Relaxed structures from a DFT study of the Si vacancy at the Frank partial of interstitial type in Si (Fd-3m)

They can include metastable forms and reference structures, such as a clean host or a free molecule. Learned potentials proposed many of the starting structures, and made any amorphous part.

The defect in the dipole's cell (Si623, charge +2), relaxed in r2SCAN:
623
Lattice="20.0514 -20.3168 -0.0005 20.2121 20.3168 -0.0013 0 0 15.3992" pbc="T T T"
Si 25.365 -12.394 0.017
Si 25.383 -10.049 0.049
Si 18.668 -9.744 0.022
Si 14.134 -9.147 0.012
Si 20.917 -9 0.036
Si 14.148 -6.757 0.045
Si 23.353 5.91 0.047
Si 25.588 6.782 0.023
Si 18.805 9.025 0.031
Si 21.054 9.773 0.01
Si 14.336 12.398 0.018
Si 27.669 -9.523 0.088
Si 27.667 -7.138 0.097
Si 20.944 -6.648 0.068
Si 29.927 -6.551 0.1
Si 23.225 -5.963 0.081
Si 16.385 -5.887 0.064
Si 29.945 -4.146 0.137
Si 23.278 -3.587 0.109
Si 16.399 -3.508 0.109
Si 25.572 -2.883 0.125
Si 11.805 -2.809 0.118
Si 18.682 -2.731 0.11
Si 21.042 0.382 0.143
Si 21.071 2.754 0.101
Si 27.981 2.833 0.084
Si 23.355 3.528 0.083
Si 16.467 3.604 0.125
Si 16.507 5.981 0.088
Si 9.782 6.553 0.124
Si 18.786 6.672 0.065
Si 12.048 7.135 0.108
Si 12.044 9.519 0.088
Si 14.328 10.053 0.052
Si 25.632 -0.466 0.202
Si 18.751 -0.36 0.162
Si 14.178 2.894 0.156
Si 9.761 4.156 0.172
Si 27.917 0.326 0.317
Si 14.183 0.474 0.268
Si 11.916 -0.294 0.424
Si 8.276 -1.338 1.475
Si 31.461 1.416 1.46
Si 5.985 -1.139 1.607
Si 33.764 -1.074 1.75
Si 5.923 1.123 1.666
Si 33.727 1.193 1.712
Si 37.744 1.993 1.743
Si 22.05 18.352 1.739
Si 19.686 -19.14 1.761
Si 6.382 -4.767 1.841
Si 8.5 -3.632 1.841
Si 35.852 -1.941 1.774
Si 3.808 1.953 1.753
Si 22.119 16.011 1.838
Si 19.897 19.165 1.763
Si 24.116 -16.066 1.878
Si 17.577 -15.984 1.868
Si 19.77 -15.2 1.875
Si 26.445 -13.257 1.941
Si 13.106 -13.17 1.889
Si 19.766 -12.867 1.909
Si 15.287 -12.205 1.903
Si 22 -12.143 1.923
Si 15.292 -9.851 1.934
Si 10.817 -9.559 1.9
Si 17.521 -9.003 1.949
Si 10.863 -7.18 1.892
Si 33.34 -4.738 1.909
Si 35.629 -4.241 1.885
Si 31.237 3.692 1.871
Si 6.362 4.733 1.901
Si 33.34 4.826 1.867
Si 28.875 7.192 1.865
Si 22.205 9.032 1.937
Si 28.91 9.583 1.878
Si 24.434 9.887 1.916
Si 17.701 12.168 1.911
Si 24.434 12.246 1.884
Si 19.938 12.887 1.897
Si 26.617 13.222 1.864
Si 13.256 13.253 1.944
Si 19.924 15.219 1.857
Si 28.747 -10.448 2.016
Si 22.022 -9.807 1.958
Si 24.297 -9.183 1.976
Si 31.005 -7.496 2.013
Si 24.32 -6.819 2.004
Si 17.536 -6.642 1.984
Si 26.6 -6.206 2.023
Si 12.988 -6.021 1.972
Si 19.8 -5.872 1.995
Si 26.64 -3.799 2.049
Si 12.976 -3.586 2.033
Si 19.836 -3.509 2.029
Si 22.128 -2.781 2.035
Si 15.24 -2.73 2.04
Si 17.616 2.801 2.049
Si 24.513 2.752 2.012
Si 19.908 3.531 2.024
Si 26.777 3.614 1.993
Si 19.932 5.896 1.991
Si 26.748 6.047 1.951
Si 13.117 6.201 2.035
Si 22.196 6.669 1.969
Si 15.398 6.824 2.011
Si 8.699 7.489 2.033
Si 15.417 9.188 1.978
Si 17.689 9.828 1.951
Si 10.961 10.439 2.013
Si 28.914 -3.151 2.094
Si 22.179 -0.405 2.074
Si 17.596 0.426 2.096
Si 24.46 0.354 2.097
Si 10.797 3.151 2.131
Si 13.08 3.795 2.073
Si 15.322 -0.336 2.161
Si 28.854 -0.709 2.347
Si 10.87 0.714 2.428
Si 8.806 -0.066 3.337
Si 30.88 0.087 3.27
Si 5.001 -1.93 3.554
Si 32.53 -1.579 3.633
Si 7.12 1.592 3.59
Si 20.701 -18.345 3.705
Si 2.838 -1.161 3.664
Si 36.831 -1.131 3.704
Si 2.795 1.153 3.678
Si 36.801 1.183 3.694
Si 34.663 1.974 3.665
Si 18.912 18.356 3.71
Si 20.833 -16.004 3.795
Si 23.051 -15.269 3.808
Si 16.485 -15.206 3.792
Si 23.083 -12.954 3.845
Si 16.447 -12.887 3.824
Si 18.659 -12.088 3.836
Si 11.968 -10.212 3.825
Si 9.713 -6.534 3.807
Si 5.177 -4.221 3.759
Si 9.728 -4.142 3.791
Si 32.252 -3.872 3.819
Si 7.443 3.874 3.822
Si 29.975 4.191 3.789
Si 34.53 4.266 3.787
Si 30.004 6.577 3.804
Si 32.135 7.743 3.81
Si 25.593 9.181 3.844
Si 27.756 10.243 3.807
Si 21.052 12.113 3.826
Si 27.794 12.612 3.792
Si 23.265 12.92 3.808
Si 16.616 12.958 3.844
Si 23.219 15.242 3.769
Si 16.642 15.272 3.81
Si 18.856 16.013 3.786
Si 25.362 -12.399 3.867
Si 25.379 -10.056 3.898
Si 18.663 -9.748 3.871
Si 27.664 -9.531 3.937
Si 14.129 -9.148 3.86
Si 20.911 -9.005 3.885
Si 27.66 -7.15 3.943
Si 14.146 -6.759 3.894
Si 20.934 -6.655 3.918
Si 23.212 -5.971 3.93
Si 16.382 -5.889 3.912
Si 27.918 2.834 3.941
Si 23.344 3.533 3.932
Si 23.349 5.914 3.897
Si 16.509 5.98 3.939
Si 18.789 6.673 3.915
Si 25.583 6.789 3.873
Si 18.806 9.027 3.88
Si 12.044 9.513 3.933
Si 21.056 9.771 3.861
Si 14.327 10.05 3.902
Si 14.339 12.394 3.869
Si 29.923 -6.57 3.95
Si 29.942 -4.174 3.981
Si 23.255 -3.596 3.961
Si 16.396 -3.51 3.957
Si 25.541 -2.891 3.976
Si 11.806 -2.809 3.969
Si 18.677 -2.732 3.958
Si 18.735 -0.361 4.012
Si 21.015 0.382 3.992
Si 21.062 2.755 3.951
Si 14.18 2.894 4.006
Si 16.47 3.604 3.975
Si 9.759 4.154 4.021
Si 9.781 6.55 3.972
Si 12.047 7.132 3.955
Si 25.538 -0.468 4.067
Si 14.188 0.474 4.117
Si 27.792 0.311 4.19
Si 11.92 -0.294 4.273
Si 8.275 -1.339 5.322
Si 31.365 1.382 5.267
Si 5.985 -1.139 5.455
Si 5.909 1.122 5.522
Si 33.64 1.166 5.538
Si 19.703 -19.145 5.647
Si 35.813 -1.941 5.622
Si 33.705 -1.097 5.573
Si 3.788 1.949 5.614
Si 37.768 1.989 5.646
Si 22.049 18.349 5.608
Si 19.896 19.161 5.644
Si 24.115 -16.072 5.73
Si 17.565 -15.985 5.712
Si 19.761 -15.201 5.722
Si 13.095 -13.181 5.732
Si 15.277 -12.214 5.749
Si 10.82 -9.565 5.749
Si 10.865 -7.184 5.743
Si 6.384 -4.775 5.695
Si 33.326 -4.736 5.747
Si 35.618 -4.243 5.728
Si 8.499 -3.634 5.692
Si 31.206 3.672 5.682
Si 33.317 4.812 5.708
Si 28.849 7.226 5.734
Si 28.899 9.602 5.741
Si 24.435 12.246 5.738
Si 26.623 13.21 5.721
Si 19.932 15.217 5.714
Si 22.125 16.008 5.693
Si 26.442 -13.262 5.791
Si 19.761 -12.87 5.757
Si 21.995 -12.147 5.772
Si 15.285 -9.859 5.782
Si 22.016 -9.812 5.807
Si 24.292 -9.191 5.824
Si 17.513 -9.009 5.798
Si 17.529 -6.649 5.834
Si 12.989 -6.022 5.823
Si 19.791 -5.879 5.845
Si 6.361 4.729 5.75
Si 19.934 5.899 5.845
Si 26.734 6.053 5.806
Si 22.199 6.669 5.825
Si 22.207 9.032 5.79
Si 15.417 9.188 5.829
Si 17.691 9.82 5.807
Si 24.436 9.888 5.771
Si 17.706 12.156 5.773
Si 19.94 12.884 5.751
Si 13.251 13.253 5.791
Si 28.744 -10.457 5.864
Si 31.004 -7.518 5.856
Si 24.311 -6.828 5.851
Si 26.591 -6.219 5.869
Si 26.623 -3.814 5.889
Si 12.978 -3.587 5.884
Si 19.822 -3.516 5.88
Si 28.902 -3.18 5.929
Si 22.109 -2.789 5.886
Si 15.242 -2.73 5.892
Si 22.13 -0.412 5.929
Si 24.485 2.75 5.869
Si 17.618 2.801 5.902
Si 19.91 3.533 5.879
Si 26.742 3.614 5.852
Si 13.08 3.795 5.922
Si 13.117 6.202 5.885
Si 15.398 6.824 5.861
Si 8.697 7.482 5.882
Si 10.96 10.423 5.859
Si 15.323 -0.336 6.015
Si 17.598 0.425 5.953
Si 24.386 0.351 5.952
Si 10.798 3.15 5.98
Si 28.825 -0.739 6.161
Si 10.875 0.713 6.275
Si 30.829 0.096 7.118
Si 8.813 -0.068 7.181
Si 5.011 -1.929 7.405
Si 7.132 1.593 7.43
Si 32.478 -1.578 7.478
Si 2.852 -1.159 7.519
Si 34.555 1.952 7.521
Si 20.682 -18.345 7.593
Si 20.826 -16.005 7.644
Si 16.473 -15.218 7.637
Si 5.175 -4.219 7.61
Si 9.73 -4.144 7.64
Si 36.762 -1.135 7.568
Si 2.782 1.154 7.551
Si 36.717 1.181 7.555
Si 29.972 4.187 7.618
Si 34.515 4.251 7.625
Si 30.006 6.574 7.647
Si 23.217 15.243 7.626
Si 18.85 16.015 7.633
Si 18.862 18.36 7.574
Si 23.046 -15.272 7.657
Si 23.077 -12.958 7.695
Si 16.437 -12.896 7.67
Si 25.358 -12.406 7.717
Si 18.651 -12.096 7.685
Si 11.97 -10.219 7.678
Si 25.372 -10.064 7.747
Si 18.656 -9.755 7.719
Si 14.13 -9.152 7.71
Si 20.904 -9.013 7.734
Si 14.146 -6.761 7.745
Si 9.714 -6.536 7.657
Si 32.237 -3.876 7.667
Si 7.445 3.875 7.671
Si 25.587 6.788 7.735
Si 32.139 7.731 7.66
Si 18.805 9.028 7.737
Si 25.595 9.179 7.701
Si 21.055 9.772 7.714
Si 27.763 10.231 7.682
Si 21.052 12.114 7.679
Si 14.334 12.4 7.719
Si 27.798 12.604 7.656
Si 23.265 12.92 7.66
Si 16.611 12.963 7.696
Si 16.638 15.278 7.654
Si 27.659 -9.544 7.784
Si 27.65 -7.166 7.789
Si 20.926 -6.662 7.766
Si 29.918 -6.601 7.789
Si 23.204 -5.984 7.779
Si 16.383 -5.89 7.764
Si 29.929 -4.216 7.808
Si 23.242 -3.608 7.807
Si 16.397 -3.511 7.81
Si 25.527 -2.916 7.821
Si 11.807 -2.809 7.819
Si 18.678 -2.733 7.813
Si 21.065 2.755 7.811
Si 27.91 2.833 7.783
Si 23.347 3.532 7.799
Si 16.469 3.604 7.826
Si 23.352 5.914 7.756
Si 16.508 5.98 7.789
Si 9.781 6.552 7.822
Si 18.787 6.674 7.769
Si 12.048 7.132 7.807
Si 12.043 9.514 7.786
Si 14.325 10.054 7.752
Si 25.492 -0.49 7.886
Si 18.737 -0.362 7.875
Si 21.02 0.382 7.865
Si 14.179 2.895 7.857
Si 9.761 4.154 7.871
Si 27.728 0.295 7.978
Si 14.188 0.475 7.968
Si 11.921 -0.294 8.123
Si 31.235 1.387 9.131
Si 8.286 -1.337 9.171
Si 5.997 -1.139 9.303
Si 5.936 1.123 9.365
Si 33.52 1.186 9.438
Si 22.047 18.355 9.45
Si 19.621 -19.139 9.517
Si 6.385 -4.768 9.543
Si 8.502 -3.632 9.541
Si 35.73 -1.923 9.497
Si 33.594 -1.079 9.45
Si 3.824 1.954 9.454
Si 37.652 1.982 9.529
Si 31.211 3.686 9.513
Si 22.114 16.012 9.544
Si 19.892 19.168 9.482
Si 24.117 -16.065 9.579
Si 17.552 -15.995 9.558
Si 19.752 -15.21 9.57
Si 26.445 -13.257 9.641
Si 13.102 -13.189 9.586
Si 19.75 -12.879 9.607
Si 15.28 -12.216 9.6
Si 21.986 -12.157 9.622
Si 15.288 -9.859 9.632
Si 10.82 -9.569 9.599
Si 17.517 -9.009 9.649
Si 10.865 -7.186 9.592
Si 33.328 -4.726 9.591
Si 35.614 -4.235 9.573
Si 6.364 4.734 9.6
Si 33.334 4.797 9.561
Si 28.895 7.163 9.622
Si 22.205 9.032 9.641
Si 28.918 9.562 9.612
Si 24.434 9.888 9.622
Si 17.698 12.173 9.63
Si 24.435 12.246 9.588
Si 19.936 12.889 9.601
Si 26.618 13.222 9.569
Si 13.246 13.26 9.642
Si 19.919 15.222 9.567
Si 28.744 -10.451 9.716
Si 22.006 -9.824 9.657
Si 24.279 -9.209 9.675
Si 31 -7.508 9.713
Si 24.291 -6.853 9.701
Si 17.533 -6.647 9.685
Si 26.567 -6.263 9.718
Si 12.989 -6.024 9.672
Si 19.798 -5.877 9.698
Si 26.58 -3.878 9.735
Si 12.977 -3.588 9.734
Si 19.832 -3.513 9.734
Si 22.125 -2.788 9.743
Si 15.241 -2.731 9.742
Si 24.516 2.749 9.73
Si 19.907 3.532 9.732
Si 26.781 3.613 9.716
Si 19.932 5.896 9.696
Si 26.753 6.045 9.663
Si 13.117 6.203 9.736
Si 22.196 6.67 9.676
Si 15.398 6.825 9.711
Si 8.699 7.487 9.732
Si 15.415 9.19 9.678
Si 17.687 9.831 9.661
Si 10.96 10.43 9.713
Si 28.845 -3.292 9.751
Si 28.734 -0.898 9.807
Si 22.17 -0.413 9.797
Si 17.593 0.425 9.808
Si 24.456 0.351 9.828
Si 17.615 2.801 9.754
Si 10.799 3.152 9.831
Si 13.081 3.796 9.773
Si 15.32 -0.336 9.867
Si 10.877 0.715 10.125
Si 30.619 -0.099 10.793
Si 8.817 -0.068 11.034
Si 5.015 -1.928 11.249
Si 7.139 1.594 11.284
Si 20.72 -18.341 11.401
Si 32.398 -1.553 11.405
Si 2.857 -1.158 11.357
Si 36.773 -1.115 11.395
Si 2.81 1.155 11.374
Si 18.869 18.37 11.406
Si 20.83 -16 11.49
Si 23.05 -15.265 11.506
Si 16.472 -15.239 11.489
Si 23.082 -12.951 11.544
Si 16.431 -12.907 11.523
Si 18.648 -12.101 11.535
Si 11.971 -10.216 11.525
Si 9.714 -6.535 11.506
Si 5.176 -4.217 11.457
Si 9.73 -4.143 11.489
Si 32.261 -3.87 11.523
Si 36.562 1.191 11.456
Si 34.319 1.904 11.506
Si 7.446 3.878 11.521
Si 34.506 4.228 11.501
Si 32.147 7.732 11.512
Si 25.595 9.178 11.548
Si 27.756 10.243 11.518
Si 21.051 12.115 11.526
Si 27.795 12.612 11.497
Si 23.264 12.922 11.508
Si 23.218 15.244 11.47
Si 16.61 15.315 11.525
Si 18.834 16.025 11.486
Si 25.364 -12.398 11.568
Si 25.379 -10.054 11.599
Si 18.658 -9.755 11.571
Si 27.667 -9.531 11.639
Si 14.134 -9.152 11.56
Si 20.909 -9.009 11.586
Si 27.66 -7.148 11.646
Si 14.148 -6.76 11.594
Si 20.937 -6.655 11.619
Si 29.926 -6.571 11.649
Si 23.22 -5.973 11.632
Si 16.385 -5.889 11.614
Si 27.994 2.835 11.634
Si 23.352 3.53 11.645
Si 30.124 4.045 11.556
Si 23.352 5.912 11.602
Si 16.507 5.981 11.639
Si 30.064 6.486 11.551
Si 18.786 6.672 11.617
Si 25.587 6.784 11.581
Si 18.804 9.026 11.583
Si 12.043 9.518 11.638
Si 21.053 9.773 11.562
Si 14.326 10.055 11.6
Si 14.332 12.401 11.567
Si 16.602 12.988 11.554
Si 29.945 -4.171 11.675
Si 23.27 -3.593 11.663
Si 16.398 -3.51 11.66
Si 25.57 -2.907 11.674
Si 11.806 -2.809 11.669
Si 18.681 -2.732 11.663
Si 25.657 -0.49 11.733
Si 18.741 -0.361 11.722
Si 21.028 0.381 11.712
Si 21.069 2.753 11.658
Si 14.178 2.894 11.707
Si 16.467 3.605 11.676
Si 9.762 4.157 11.721
Si 9.782 6.554 11.673
Si 12.048 7.135 11.657
Si 28.02 0.339 11.828
Si 14.185 0.475 11.82
Si 11.919 -0.294 11.975
Si 8.283 -1.338 13.022
Si 5.994 -1.137 13.152
Si 5.931 1.125 13.213
Si 19.693 -19.141 13.313
Si 35.698 -1.823 13.302
Si 33.558 -0.917 13.308
Si 3.817 1.954 13.299
Si 37.75 1.986 13.299
Si 22.059 18.351 13.289
Si 19.909 19.166 13.314
Si 24.117 -16.065 13.427
Si 17.567 -15.988 13.41
Si 19.763 -15.198 13.419
Si 13.126 -13.1 13.445
Si 10.821 -9.566 13.447
Si 10.866 -7.184 13.44
Si 6.383 -4.768 13.391
Si 35.567 -4.164 13.433
Si 8.501 -3.633 13.39
Si 31.487 3.56 13.431
Si 33.406 4.912 13.433
Si 28.873 7.196 13.435
Si 28.909 9.585 13.439
Si 24.434 12.247 13.435
Si 19.936 12.89 13.446
Si 26.618 13.221 13.415
Si 19.922 15.223 13.408
Si 22.119 16.01 13.388
Si 26.446 -13.257 13.492
Si 19.763 -12.865 13.456
Si 15.309 -12.184 13.455
Si 22 -12.138 13.472
Si 15.303 -9.835 13.484
Si 22.027 -9.8 13.507
Si 24.306 -9.172 13.526
Si 17.528 -8.995 13.5
Si 17.541 -6.636 13.535
Si 12.989 -6.023 13.522
Si 19.804 -5.869 13.547
Si 33.308 -4.737 13.459
Si 32.931 1.475 13.466
Si 6.364 4.734 13.45
Si 19.932 5.897 13.543
Si 26.754 6.039 13.502
Si 22.196 6.669 13.522
Si 22.205 9.032 13.488
Si 15.415 9.19 13.527
Si 17.688 9.825 13.505
Si 24.433 9.888 13.468
Si 17.701 12.164 13.468
Si 13.249 13.252 13.492
Si 28.745 -10.45 13.568
Si 30.999 -7.502 13.567
Si 24.337 -6.803 13.554
Si 26.625 -6.181 13.573
Si 26.692 -3.761 13.597
Si 12.977 -3.588 13.583
Si 19.839 -3.506 13.582
Si 28.986 -3.086 13.624
Si 22.133 -2.782 13.589
Si 15.241 -2.73 13.592
Si 22.206 -0.408 13.621
Si 24.508 0.349 13.647
Si 24.529 2.748 13.564
Si 17.616 2.801 13.601
Si 19.908 3.532 13.578
Si 26.795 3.598 13.552
Si 13.079 3.796 13.623
Si 13.116 6.204 13.586
Si 15.397 6.826 13.56
Si 8.7 7.487 13.583
Si 10.959 10.434 13.565
Si 15.321 -0.336 13.716
Si 17.594 0.425 13.654
Si 10.797 3.152 13.681
Si 29.071 -0.587 13.838
Si 10.872 0.715 13.976
Si 31.144 0.252 14.752
Si 8.81 -0.068 14.885
Si 5.012 -1.927 15.099
Si 7.131 1.593 15.135
Si 34.546 1.966 15.126
Si 20.716 -18.34 15.244
Si 2.853 -1.158 15.206
Si 36.795 -1.122 15.224
Si 2.807 1.156 15.222
Si 36.714 1.19 15.196
Si 18.884 18.364 15.234
Si 20.832 -15.999 15.339
Si 16.504 -15.208 15.349
Si 5.175 -4.216 15.306
Si 9.729 -4.142 15.338
Si 32.528 -1.59 15.264
Si 30.094 4.109 15.298
Si 34.552 4.269 15.348
Si 30.042 6.527 15.328
Si 27.794 12.613 15.344
Si 23.218 15.243 15.319
Si 16.62 15.307 15.337
Si 18.844 16.021 15.328
Si 23.051 -15.264 15.355
Si 16.453 -12.885 15.378
Si 23.085 -12.949 15.393
Si 18.664 -12.085 15.387
Si 11.969 -10.206 15.379
Si 9.713 -6.534 15.354
Si 32.256 -3.882 15.388
Si 7.445 3.876 15.372
Si 32.141 7.748 15.367
Si 25.595 9.177 15.393
Si 27.755 10.245 15.361
Si 21.051 12.115 15.374
Si 23.264 12.921 15.356
Si 16.606 12.982 15.381
